Relaxed structures from a DFT study of a free-standing 3.04 nm thick (100) film of Rh (Fm-3m); 16 atomic layers

They can include metastable forms, forms that only their symmetry keeps from distorting, and reference structures, such as a clean host or a free molecule. Many lattices were held, and may come from another functional.

A film (16 Rh atoms), relaxed in PBEsol:
16
Lattice="2.6902 0 0 0 2.6902 0 0 0 43.5" pbc="T T F"
Rh 1.345 1.345 7.724
Rh 0 0 9.519
Rh 1.345 1.345 11.405
Rh 0 0 13.295
Rh 1.345 1.345 15.169
Rh 0 0 17.047
Rh 1.345 1.345 18.931
Rh 0 0 20.809
Rh 1.345 1.345 22.691
Rh 0 0 24.569
Rh 1.345 1.345 26.453
Rh 0 0 28.331
Rh 1.345 1.345 30.205
Rh 0 0 32.095
Rh 1.345 1.345 33.981
Rh 0 0 35.776

A film (16 Rh atoms), relaxed in r2SCAN:
16
Lattice="2.6902 0 0 0 2.6902 0 0 0 43.5" pbc="T T F"
Rh 1.345 1.345 7.551
Rh 0 0 9.372
Rh 1.345 1.345 11.28
Rh 0 0 13.193
Rh 1.345 1.345 15.092
Rh 0 0 16.991
Rh 1.345 1.345 18.896
Rh 0 0 20.799
Rh 1.345 1.345 22.701
Rh 0 0 24.604
Rh 1.345 1.345 26.509
Rh 0 0 28.408
Rh 1.345 1.345 30.307
Rh 0 0 32.22
Rh 1.345 1.345 34.128
Rh 0 0 35.949
